Relaxed structures from a DFT study of In on B's site at the coherent twin boundary on (111) in BAs (F-43m); a rotation twin

They can include metastable forms, forms that only their symmetry keeps from distorting, and reference structures, such as a clean host or a free molecule. Many lattices were held, and may come from another functional. Learned potentials proposed many of the starting structures, and made any amorphous part.

A periodic cell with the fault and a point defect at one site (144 As, 143 B and 1 In atoms), relaxed in r2SCAN:
288
Lattice="10.1538 -5.8623 0 0 11.7246 0 0 0 33.2042" pbc="T T T"
As 5.065 -2.924 2.019
As 8.459 -2.931 2.032
As 0.001 0 2.043
As 3.387 0.003 2.032
As 6.77 0 2.038
As 1.696 2.931 2.032
As 5.09 2.939 2.019
As 8.464 2.929 2.032
As 0.001 5.847 2.019
As 3.385 5.862 2.037
As 6.768 5.865 2.032
As 1.691 8.791 2.032
B 6.749 -3.896 2.695
B 1.694 -0.978 2.73
B 5.075 -0.974 2.725
B 8.461 -0.981 2.725
B 0.001 1.956 2.73
B 3.406 1.966 2.695
B 6.774 1.955 2.725
B 1.694 4.882 2.725
B 5.08 4.888 2.725
B 8.461 4.885 2.73
B 0.001 7.793 2.695
B 3.382 7.818 2.725
As 6.738 -3.889 4.75
As 3.417 1.973 4.749
As 0 7.78 4.75
As 1.697 -0.979 4.804
As 5.074 -0.971 4.799
As 8.459 -0.982 4.799
As 0 1.96 4.804
As 6.776 1.955 4.799
As 1.696 4.88 4.799
As 5.08 4.891 4.799
As 8.457 4.883 4.804
As 3.379 7.817 4.799
B 8.413 -4.856 5.432
B 1.742 1.006 5.431
B 0 9.714 5.432
B 3.387 -1.954 5.497
B 6.761 -1.948 5.49
B 5.086 0.983 5.49
B 8.461 0.967 5.49
B 0.001 3.91 5.497
B 3.394 3.914 5.49
B 6.768 3.908 5.497
B 1.693 6.83 5.49
B 5.068 6.845 5.49
As 8.189 -4.727 7.462
As 1.964 1.135 7.462
As 0 9.457 7.462
As 3.378 -1.949 7.573
As 6.732 -1.912 7.574
As 8.444 0.924 7.574
As 5.131 0.99 7.574
As 0 3.901 7.573
As 6.776 3.913 7.573
As 3.422 3.951 7.574
As 1.709 6.787 7.574
As 5.022 6.852 7.574
B 5.065 -2.923 8.269
B 8.406 -2.864 8.265
In 0 0.001 8.297
B 3.469 0.017 8.265
B 6.769 0.001 8.271
B 5.089 2.939 8.269
B 8.432 2.851 8.265
B 1.748 2.998 8.265
B 0 5.85 8.269
B 3.385 5.864 8.271
B 6.684 5.879 8.265
B 1.721 8.713 8.265
As 5.074 -2.928 10.368
As 8.454 -2.931 10.372
As 3.387 0.008 10.372
As 6.769 0.001 10.371
As 1.699 2.931 10.372
As 5.079 2.934 10.368
As 8.466 2.926 10.372
As -0.001 5.861 10.368
As 3.384 5.864 10.371
As 6.766 5.871 10.372
As 1.687 8.789 10.372
As -0.001 0.001 10.72
B 8.422 -4.862 11.15
B 3.382 -1.952 11.062
B 6.765 -1.953 11.072
B 1.73 1 11.15
B 5.078 0.981 11.072
B 8.463 0.975 11.072
B -0.001 3.908 11.062
B 3.387 3.909 11.072
B 6.77 3.91 11.062
B 1.69 6.838 11.072
B 5.075 6.843 11.072
B -0.001 9.727 11.15
As 3.382 -1.952 13.138
As 6.763 -1.952 13.146
As 5.08 0.982 13.146
As 8.462 0.973 13.146
As -0.001 3.907 13.138
As 3.389 3.91 13.146
As 6.77 3.91 13.138
As 1.69 6.835 13.146
As 5.072 6.844 13.146
As 8.427 -4.865 13.197
As 1.725 0.998 13.197
As -0.001 9.732 13.197
B 10.153 -3.902 13.846
B 1.696 -0.979 13.846
B 5.073 -0.973 13.832
B 8.459 -0.98 13.832
B 6.772 1.956 13.832
B 1.693 4.882 13.832
B 5.078 4.889 13.832
B 8.456 4.884 13.846
B 3.38 7.818 13.832
B 6.746 -3.894 13.868
B 10.153 1.929 13.868
B 3.406 1.968 13.868
As 6.756 -3.9 15.927
As 10.153 -3.904 15.915
As 1.694 -0.978 15.915
As 5.074 -0.975 15.906
As 8.46 -0.979 15.906
As 10.153 1.94 15.927
As 3.396 1.962 15.927
As 6.77 1.956 15.906
As 1.691 4.884 15.906
As 5.077 4.887 15.906
As 8.457 4.884 15.915
As 3.382 7.818 15.906
B 10.152 -5.862 16.598
B 5.068 -2.926 16.607
B 8.457 -2.929 16.602
B 3.386 0.002 16.602
B 6.768 0.001 16.594
B 10.153 -0.009 16.607
B 1.694 2.933 16.602
B 5.084 2.936 16.607
B 8.46 2.928 16.602
B 3.383 5.863 16.594
B 6.765 5.865 16.602
B 1.691 8.791 16.602
As 10.153 -5.862 18.669
As 5.071 -2.928 18.673
As 8.46 -2.93 18.671
As 3.385 0 18.671
As 6.768 0 18.666
As 10.153 -0.005 18.673
As 1.692 2.932 18.671
As 5.081 2.934 18.673
As 8.46 2.93 18.671
As 3.384 5.862 18.666
As 6.767 5.862 18.671
As 1.692 8.793 18.671
B 8.46 -4.885 19.357
B 3.382 -1.953 19.362
B 6.767 -1.953 19.358
B 10.153 -1.956 19.362
B 1.691 0.977 19.358
B 5.077 0.978 19.358
B 8.46 0.975 19.358
B 3.385 3.909 19.358
B 6.77 3.909 19.362
B 10.153 3.908 19.357
B 1.691 6.838 19.358
B 5.074 6.84 19.358
As 8.461 -4.886 21.427
As 3.383 -1.954 21.43
As 6.768 -1.954 21.427
As 1.691 0.977 21.427
As 5.077 0.977 21.427
As 8.461 0.976 21.427
As -0.001 3.907 21.43
As 3.384 3.909 21.427
As 6.77 3.909 21.43
As 1.692 6.838 21.427
As 5.076 6.839 21.427
As -0.001 9.77 21.427
B 6.768 -3.908 22.114
B 1.691 -0.977 22.116
B 5.076 -0.977 22.116
B 8.461 -0.978 22.116
B -0.001 1.953 22.116
B 3.384 1.954 22.114
B 6.769 1.954 22.116
B 1.692 4.885 22.116
B 5.076 4.885 22.116
B 8.461 4.885 22.116
B -0.001 7.816 22.114
B 3.383 7.816 22.116
As 6.769 -3.909 24.182
As 1.692 -0.977 24.184
As 5.077 -0.977 24.183
As 8.461 -0.977 24.183
As 0 1.953 24.184
As 3.384 1.954 24.183
As 6.769 1.954 24.183
As 1.692 4.885 24.183
As 5.077 4.885 24.183
As 8.462 4.885 24.184
As 0 7.816 24.182
As 3.384 7.816 24.183
B 5.077 -2.932 24.872
B 8.461 -2.932 24.873
B 0 -0.001 24.873
B 3.384 0 24.873
B 6.769 0 24.873
B 1.692 2.931 24.873
B 5.076 2.931 24.872
B 8.461 2.931 24.873
B 0 5.862 24.872
B 3.384 5.862 24.873
B 6.769 5.862 24.873
B 1.692 8.793 24.872
As 5.077 -2.932 26.963
As 8.461 -2.932 26.963
As 0 -0.001 26.962
As 3.385 -0.001 26.963
As 6.769 -0.001 26.962
As 1.692 2.93 26.963
As 5.077 2.93 26.963
As 8.462 2.931 26.963
As 0 5.862 26.963
As 3.385 5.862 26.962
As 6.769 5.862 26.963
As 1.692 8.793 26.963
B 6.77 -3.909 27.657
B 1.692 -0.977 27.656
B 5.077 -0.978 27.656
B 8.462 -0.977 27.656
B 0 1.953 27.656
B 3.385 1.953 27.657
B 6.769 1.953 27.656
B 1.693 4.885 27.656
B 5.077 4.885 27.656
B 8.462 4.885 27.656
B 0 7.816 27.657
B 3.385 7.816 27.656
As 6.77 -3.909 29.723
As 1.692 -0.977 29.721
As 5.077 -0.977 29.721
As 8.462 -0.978 29.721
As 0 1.952 29.721
As 3.385 1.953 29.723
As 6.77 1.954 29.721
As 1.693 4.885 29.721
As 5.077 4.885 29.721
As 8.463 4.885 29.721
As 0 7.816 29.723
As 3.385 7.816 29.721
B 8.463 -4.886 30.411
B 3.383 -1.953 30.406
B 6.77 -1.954 30.41
B 1.692 0.976 30.411
B 5.078 0.976 30.41
B 8.462 0.976 30.41
B 0.001 3.906 30.406
B 3.385 3.908 30.41
B 6.772 3.909 30.406
B 1.693 6.839 30.41
B 5.077 6.839 30.41
B 0 9.771 30.411
As 8.463 -4.886 32.481
As 3.382 -1.952 32.472
As 6.769 -1.954 32.479
As 1.692 0.976 32.481
As 5.079 0.978 32.479
As 8.462 0.975 32.479
As 0.001 3.904 32.472
As 3.386 3.909 32.479
As 6.773 3.91 32.472
As 1.693 6.838 32.479
As 5.076 6.84 32.479
As 0.001 9.771 32.481
B 5.07 -2.927 33.159
B 8.463 -2.931 33.166
B 0.001 0 33.174
B 3.385 -0.001 33.167
B 6.77 0 33.17
B 1.693 2.931 33.167
B 5.085 2.935 33.159
B 8.462 2.931 33.167
B 0.001 5.854 33.159
B 3.385 5.862 33.17
B 6.77 5.862 33.167
B 1.693 8.794 33.167

A periodic cell with the fault and a point defect at one site (144 As, 143 B and 1 In atoms), relaxed in r2SCAN:
288
Lattice="10.1538 -5.8623 0 0 11.7246 0 0 0 33.2042" pbc="T T T"
As 8.461 -2.931 2.039
As 0 0 2.042
As 3.383 0 2.042
As 6.767 0.001 2.035
As 10.152 -0.002 2.035
As 1.692 2.93 2.042
As 5.076 2.931 2.039
As 8.463 2.931 2.035
As 3.385 5.86 2.035
As 6.77 5.863 2.035
As 1.692 8.793 2.039
As 5.075 8.793 2.035
B 6.766 -3.906 2.723
B 1.692 -0.977 2.732
B 5.077 -0.978 2.726
B 8.457 -0.976 2.722
B 0 1.954 2.732
B 3.384 1.954 2.732
B 6.772 1.956 2.722
B 1.692 4.886 2.726
B 5.08 4.886 2.722
B 8.46 4.884 2.726
B 0 7.812 2.722
B 3.384 7.812 2.722
As 6.763 -3.906 4.79
As 10.152 -3.908 4.803
As 5.078 -0.979 4.795
As 8.454 -0.975 4.789
As 3.386 1.954 4.804
As 6.774 1.957 4.789
As 1.692 4.886 4.795
As 5.083 4.887 4.789
As 8.459 4.883 4.795
As 0 7.809 4.79
As 3.383 7.809 4.789
As 1.692 10.745 4.803
B 6.768 -1.955 5.489
B 10.143 -1.946 5.474
B 1.692 0.977 5.505
B 5.089 0.98 5.474
B 8.461 0.976 5.484
B 3.394 3.916 5.474
B 6.77 3.908 5.489
B 10.151 3.895 5.474
B 1.692 6.838 5.49
B 5.076 6.838 5.484
B 8.449 6.843 5.474
B 3.386 9.757 5.474
As 10.14 -1.937 7.535
As 5.098 0.978 7.535
As 3.397 3.925 7.535
As 10.144 3.887 7.535
As 8.439 6.841 7.535
As 3.393 9.749 7.535
As 6.77 -1.957 7.565
As 1.691 0.976 7.585
As 8.46 0.976 7.556
As 6.767 3.906 7.564
As 1.692 6.84 7.565
As 5.076 6.838 7.556
B 8.465 -2.934 8.25
B 3.432 -0.029 8.194
B 5.072 2.928 8.25
B 1.692 2.986 8.193
B 10.105 5.834 8.194
B 1.691 8.797 8.249
B 6.78 -0.002 8.26
B 10.148 0.01 8.26
B 8.454 2.92 8.259
B 3.389 5.872 8.26
B 6.757 5.86 8.259
B 5.083 8.783 8.26
As 3.665 -0.163 10.239
As 1.692 3.255 10.239
As 9.873 5.699 10.239
As 8.467 -2.936 10.349
As 5.07 2.926 10.349
As 1.691 8.799 10.349
As 6.826 -0.008 10.364
As 10.131 0.052 10.364
As 8.427 2.885 10.364
As 3.407 5.914 10.364
As 6.712 5.854 10.364
As 5.11 8.747 10.364
B 6.779 -1.961 11.056
B 10.119 -1.878 11.052
In 1.692 0.977 11.068
B 5.16 0.966 11.052
B 8.461 0.976 11.07
B 10.103 3.84 11.052
B 6.758 3.901 11.056
B 3.418 3.984 11.052
B 5.076 6.838 11.07
B 8.377 6.828 11.052
B 1.692 6.85 11.055
B 3.433 9.702 11.052
As 3.39 -1.955 13.136
As 6.775 -1.958 13.132
As 5.08 0.971 13.136
As 8.461 0.977 13.141
As 0.002 3.913 13.136
As 3.381 3.913 13.136
As 6.762 3.904 13.132
As 10.147 3.908 13.136
As 1.692 6.846 13.132
As 5.077 6.839 13.141
As 8.458 6.834 13.136
As 1.692 0.977 13.484
B 6.77 -3.91 13.833
B 5.082 -0.981 13.828
B 8.462 -0.978 13.833
B 6.767 1.952 13.833
B 1.692 4.891 13.828
B 5.075 4.884 13.833
B 8.455 4.881 13.828
B -0.001 7.818 13.833
B 3.384 7.818 13.833
B 10.113 -3.886 13.907
B 3.424 1.977 13.907
B 1.691 10.701 13.907
As 6.767 -3.906 15.91
As 5.079 -0.978 15.904
As 8.458 -0.977 15.91
As 6.771 1.956 15.91
As 1.692 4.888 15.904
As 5.08 4.886 15.91
As 8.459 4.884 15.904
As 0.001 7.814 15.91
As 3.383 7.814 15.91
As 10.119 -3.888 15.958
As 3.42 1.974 15.958
As 1.692 10.707 15.958
B 8.439 -2.919 16.633
B 3.389 -0.003 16.607
B 6.768 0.002 16.598
B 10.152 -0.002 16.598
B 1.692 2.937 16.607
B 5.098 2.944 16.633
B 8.463 2.931 16.598
B 3.386 5.861 16.598
B 6.769 5.865 16.598
B 10.148 5.859 16.607
B 1.692 8.768 16.633
B 5.074 8.793 16.598
As 5.076 -2.93 18.672
As 8.45 -2.924 18.691
As 3.388 -0.001 18.676
As 6.769 0.002 18.672
As 1.692 2.935 18.676
As 5.089 2.939 18.691
As 8.463 2.932 18.672
As 0 5.862 18.672
As 3.385 5.862 18.672
As 6.77 5.864 18.672
As 10.15 5.861 18.676
As 1.692 8.781 18.691
B 8.459 -4.883 19.365
B 10.151 -1.952 19.366
B 6.762 -1.949 19.372
B 1.692 0.978 19.359
B 5.079 0.979 19.365
B 8.462 0.978 19.36
B 3.387 3.91 19.365
B 6.777 3.913 19.372
B 1.692 6.832 19.372
B 5.077 6.84 19.36
B 0 9.768 19.366
B 3.385 9.768 19.366
As 8.46 -4.884 21.434
As 3.385 -1.954 21.435
As 6.765 -1.95 21.438
As 1.692 0.978 21.43
As 5.078 0.978 21.434
As 8.462 0.978 21.431
As 0 3.91 21.434
As 3.385 3.91 21.434
As 6.774 3.912 21.438
As 1.692 6.835 21.438
As 5.077 6.841 21.431
As -0.001 9.771 21.434
B 6.768 -3.906 22.121
B 1.692 -0.976 22.12
B 5.075 -0.975 22.125
B 8.46 -0.976 22.121
B 0 1.955 22.12
B 3.385 1.955 22.12
B 6.77 1.956 22.121
B 1.692 4.884 22.125
B 5.078 4.887 22.121
B 8.463 4.887 22.126
B 0 7.816 22.122
B 3.384 7.816 22.122
As 6.768 -3.907 24.189
As 1.692 -0.976 24.189
As 5.076 -0.975 24.191
As 8.461 -0.975 24.189
As 0 1.955 24.189
As 3.385 1.955 24.188
As 6.77 1.956 24.189
As 1.692 4.885 24.191
As 5.077 4.887 24.189
As 8.463 4.887 24.191
As 0 7.817 24.189
As 3.385 7.817 24.189
B 5.076 -2.93 24.879
B 8.461 -2.93 24.878
B 0 0.001 24.879
B 3.384 0.002 24.879
B 6.768 0.001 24.879
B 1.692 2.931 24.879
B 5.077 2.932 24.878
B 8.462 2.933 24.879
B 0 5.863 24.879
B 3.384 5.863 24.879
B 6.769 5.864 24.879
B 1.692 8.794 24.878
As 5.076 -2.93 26.969
As 8.461 -2.93 26.969
As 0 0.001 26.969
As 3.384 0.001 26.969
As 6.769 0.001 26.969
As 1.692 2.932 26.969
As 5.077 2.932 26.969
As 8.461 2.932 26.969
As -0.001 5.863 26.969
As 3.384 5.863 26.969
As 6.769 5.864 26.969
As 1.692 8.795 26.969
B 6.769 -3.907 27.663
B 1.692 -0.976 27.663
B 5.077 -0.976 27.663
B 8.461 -0.976 27.663
B 0 1.955 27.663
B 3.384 1.955 27.663
B 6.769 1.955 27.663
B 1.692 4.886 27.663
B 5.077 4.887 27.663
B 8.462 4.887 27.663
B 0 7.817 27.663
B 3.384 7.817 27.663
As 6.769 -3.908 29.728
As 1.692 -0.976 29.728
As 5.076 -0.976 29.728
As 8.461 -0.977 29.728
As 0 1.955 29.728
As 3.384 1.955 29.728
As 6.769 1.955 29.728
As 1.692 4.886 29.728
As 5.076 4.886 29.728
As 8.461 4.886 29.728
As 0 7.817 29.728
As 3.384 7.817 29.728
B 8.462 -4.884 30.416
B 3.384 -1.953 30.416
B 6.769 -1.954 30.416
B 1.692 0.978 30.417
B 5.076 0.978 30.416
B 8.461 0.978 30.416
B 0 3.908 30.416
B 3.384 3.908 30.416
B 6.769 3.909 30.416
B 1.692 6.84 30.416
B 5.077 6.84 30.416
B 0 9.772 30.416
As 8.462 -4.885 32.485
As 3.384 -1.953 32.485
As 6.768 -1.954 32.485
As 1.692 0.977 32.486
As 5.075 0.977 32.485
As 8.461 0.977 32.484
As 0 3.908 32.485
As 3.384 3.908 32.485
As 6.769 3.909 32.485
As 1.692 6.839 32.484
As 5.077 6.839 32.484
As 0 9.771 32.485
B 5.076 -2.931 33.172
B 8.461 -2.931 33.173
B 0 0 33.176
B 3.384 0 33.176
B 6.768 0.001 33.171
B 1.692 2.931 33.176
B 5.076 2.931 33.173
B 8.462 2.932 33.171
B 0 5.862 33.171
B 3.385 5.861 33.171
B 6.77 5.863 33.171
B 1.692 8.794 33.173

A periodic cell with the fault and a point defect at one site (144 As, 143 B and 1 In atoms), relaxed in r2SCAN:
288
Lattice="10.1538 -5.8623 0 0 11.7246 0 0 0 33.2042" pbc="T T T"
As 8.428 -2.913 1.982
As 3.39 -0.004 2.038
As 6.767 0.005 2.036
As 10.151 -0.006 2.036
As 1.692 2.936 2.039
As 5.11 2.95 1.982
As 8.467 2.93 2.036
As 3.388 5.857 2.036
As 6.772 5.867 2.036
As 10.149 5.859 2.038
As 1.692 8.754 1.982
As 5.071 8.792 2.036
B 6.761 -3.904 2.727
B 10.102 -3.879 2.663
B 5.079 -0.979 2.733
B 8.454 -0.973 2.727
B 3.437 1.984 2.663
B 6.778 1.958 2.728
B 1.693 4.887 2.733
B 5.085 4.889 2.728
B 8.46 4.883 2.733
B 0 7.806 2.728
B 3.385 7.806 2.728
B 1.693 10.686 2.663
As 9.876 -3.748 4.693
As 3.663 2.114 4.693
As 1.692 10.425 4.693
As 5.073 -0.975 4.809
As 8.426 -0.937 4.813
As 10.136 1.902 4.813
As 6.823 1.964 4.813
As 1.693 4.879 4.809
As 5.113 4.925 4.813
As 8.466 4.887 4.809
As 3.402 7.764 4.813
As 6.716 7.826 4.813
B 6.759 -1.949 5.509
B 10.103 -1.888 5.503
In 1.692 0.976 5.492
B 5.161 0.987 5.503
B 8.462 0.976 5.507
B 10.122 3.829 5.503
B 6.78 3.913 5.509
B 3.436 3.974 5.503
B 1.692 6.827 5.509
B 5.077 6.838 5.507
B 8.378 6.85 5.503
B 3.417 9.692 5.503
As 8.461 -4.88 7.589
As 6.763 -1.952 7.586
As 10.148 -1.957 7.589
As 5.078 0.982 7.589
As 8.462 0.976 7.584
As 3.391 3.905 7.589
As 6.775 3.911 7.586
As 1.692 6.832 7.586
As 5.077 6.838 7.584
As 0.005 9.766 7.589
As 3.38 9.766 7.589
As 1.692 0.976 7.902
B 8.456 -2.928 8.285
B 6.769 0.003 8.282
B 10.151 -0.003 8.282
B 5.083 2.934 8.285
B 8.465 2.929 8.282
B 3.388 5.859 8.282
B 6.77 5.865 8.282
B 1.692 8.786 8.285
B 5.074 8.792 8.282
B 3.417 -0.019 8.357
B 1.693 2.968 8.357
B 10.122 5.843 8.357
As 8.463 -2.933 10.384
As 3.414 -0.017 10.433
As 6.773 -0.001 10.38
As 10.153 0.003 10.38
As 5.076 2.93 10.384
As 8.459 2.928 10.38
As 1.693 2.964 10.433
As 10.125 5.845 10.433
As 3.386 5.865 10.38
As 6.766 5.861 10.381
As 1.692 8.795 10.384
As 5.079 8.79 10.38
B 6.77 -1.956 11.076
B 10.144 -1.943 11.098
B 1.692 0.977 11.089
B 5.092 0.979 11.098
B 8.461 0.976 11.076
B 3.394 3.919 11.098
B 6.768 3.907 11.076
B 10.148 3.893 11.098
B 1.692 6.84 11.076
B 5.077 6.839 11.077
B 8.447 6.841 11.098
B 3.39 9.756 11.098
As 6.768 -1.954 13.147
As 8.462 0.977 13.147
As 6.77 3.908 13.147
As 1.692 6.838 13.147
As 5.077 6.839 13.147
As 10.147 -1.949 13.158
As 1.692 0.977 13.154
As 5.085 0.98 13.158
As 3.392 3.913 13.158
As 8.454 6.843 13.158
As -0.001 9.762 13.158
As 3.386 9.762 13.158
B 6.765 -3.906 13.842
B 10.151 -3.907 13.839
B 5.078 -0.978 13.839
B 8.457 -0.975 13.842
B 3.387 1.955 13.839
B 6.774 1.957 13.842
B 1.692 4.886 13.839
B 5.081 4.888 13.842
B 8.461 4.884 13.839
B 0 7.811 13.842
B 3.384 7.811 13.842
B 1.692 10.744 13.839
As 6.767 -3.907 15.91
As 1.692 -0.978 15.908
As 5.077 -0.977 15.908
As 8.459 -0.975 15.91
As -0.001 1.955 15.908
As 3.385 1.955 15.908
As 6.772 1.956 15.91
As 1.692 4.886 15.908
As 5.079 4.887 15.91
As 8.461 4.885 15.908
As 0 7.814 15.91
As 3.384 7.814 15.91
B 5.075 -2.931 16.598
B 8.46 -2.93 16.596
B -0.001 0 16.595
B 3.385 0 16.595
B 6.768 0.001 16.598
B 1.692 2.932 16.595
B 5.078 2.932 16.596
B 8.462 2.931 16.598
B -0.001 5.861 16.598
B 3.385 5.861 16.598
B 6.77 5.863 16.598
B 1.692 8.792 16.596
As 5.076 -2.931 18.666
As 8.461 -2.931 18.665
As 0 0 18.664
As 3.384 0 18.664
As 6.768 0.001 18.666
As 1.692 2.931 18.664
As 5.076 2.932 18.665
As 8.462 2.932 18.666
As 0 5.862 18.666
As 3.384 5.862 18.666
As 6.769 5.863 18.666
As 1.692 8.794 18.665
B 8.461 -4.885 19.353
B 3.384 -1.954 19.353
B 6.769 -1.954 19.353
B 1.692 0.977 19.352
B 5.076 0.977 19.353
B 8.461 0.977 19.354
B 0 3.908 19.353
B 3.384 3.908 19.353
B 6.769 3.908 19.353
B 1.692 6.84 19.353
B 5.076 6.84 19.354
B 0 9.771 19.353
As 8.461 -4.885 21.422
As 3.384 -1.954 21.422
As 6.769 -1.954 21.421
As 1.692 0.977 21.421
As 5.076 0.977 21.422
As 8.461 0.977 21.422
As 0 3.908 21.422
As 3.384 3.908 21.421
As 6.769 3.909 21.422
As 1.692 6.84 21.422
As 5.077 6.84 21.422
As 0 9.771 21.422
B 6.769 -3.908 22.109
B 1.692 -0.977 22.109
B 5.076 -0.977 22.109
B 8.461 -0.977 22.109
B 0 1.954 22.109
B 3.384 1.954 22.109
B 6.768 1.954 22.109
B 1.692 4.886 22.109
B 5.076 4.885 22.109
B 8.461 4.886 22.109
B 0 7.817 22.109
B 3.384 7.817 22.109
As 6.769 -3.908 24.177
As 1.692 -0.977 24.176
As 5.077 -0.977 24.177
As 8.461 -0.977 24.177
As 0 1.954 24.176
As 3.384 1.954 24.176
As 6.769 1.955 24.177
As 1.692 4.885 24.177
As 5.077 4.885 24.177
As 8.461 4.886 24.177
As 0 7.817 24.177
As 3.384 7.817 24.177
B 5.077 -2.931 24.866
B 8.461 -2.931 24.867
B 0 0.001 24.865
B 3.384 0.001 24.865
B 6.769 0 24.866
B 1.692 2.931 24.865
B 5.076 2.931 24.867
B 8.461 2.931 24.866
B -0.001 5.863 24.866
B 3.384 5.863 24.866
B 6.769 5.863 24.866
B 1.692 8.794 24.867
As 5.077 -2.931 26.956
As 8.462 -2.931 26.957
As 0.001 0.001 26.954
As 3.383 0.001 26.954
As 6.769 0 26.956
As 1.692 2.93 26.954
As 5.076 2.931 26.958
As 8.462 2.931 26.956
As 0 5.862 26.956
As 3.384 5.862 26.956
As 6.769 5.862 26.956
As 1.692 8.794 26.957
B 6.769 -3.909 27.65
B 5.075 -0.976 27.646
B 8.462 -0.977 27.65
B 6.77 1.954 27.65
B 1.692 4.883 27.646
B 5.077 4.886 27.65
B 8.464 4.886 27.646
B 0 7.816 27.65
B 3.385 7.816 27.65
B 1.692 -0.976 27.651
B 0.001 1.954 27.651
B 3.384 1.954 27.651
As 6.768 -3.908 29.716
As 1.692 -0.977 29.717
As 5.073 -0.975 29.708
As 8.46 -0.977 29.716
As 0 1.954 29.718
As 3.384 1.954 29.717
As 6.77 1.955 29.716
As 1.692 4.881 29.708
As 5.078 4.886 29.716
As 8.465 4.887 29.708
As 0 7.815 29.716
As 3.384 7.815 29.716
B 8.461 -4.886 30.403
B 3.385 -1.954 30.403
B 6.761 -1.95 30.395
B 1.692 0.977 30.41
B 5.077 0.976 30.403
B 8.462 0.977 30.406
B 0.001 3.908 30.403
B 3.384 3.908 30.403
B 6.777 3.912 30.395
B 1.692 6.83 30.395
B 5.077 6.839 30.406
B 0 9.771 30.403
As 8.46 -4.883 32.472
As 10.15 -1.955 32.472
As 6.755 -1.947 32.458
As 1.692 0.977 32.483
As 5.079 0.979 32.472
As 8.461 0.976 32.477
As 3.388 3.908 32.472
As 6.783 3.916 32.458
As 1.692 6.823 32.458
As 5.077 6.839 32.477
As 0.002 9.767 32.472
As 3.383 9.767 32.472
B 8.439 -2.919 33.133
B 5.099 2.943 33.133
B 1.692 8.767 33.133
B 3.386 -0.002 33.169
B 6.767 0.002 33.165
B 1.692 2.933 33.169
B 8.465 2.932 33.165
B -0.001 5.858 33.165
B 3.386 5.858 33.165
B 6.772 5.864 33.165
B 10.152 5.861 33.169
B 5.073 8.794 33.165
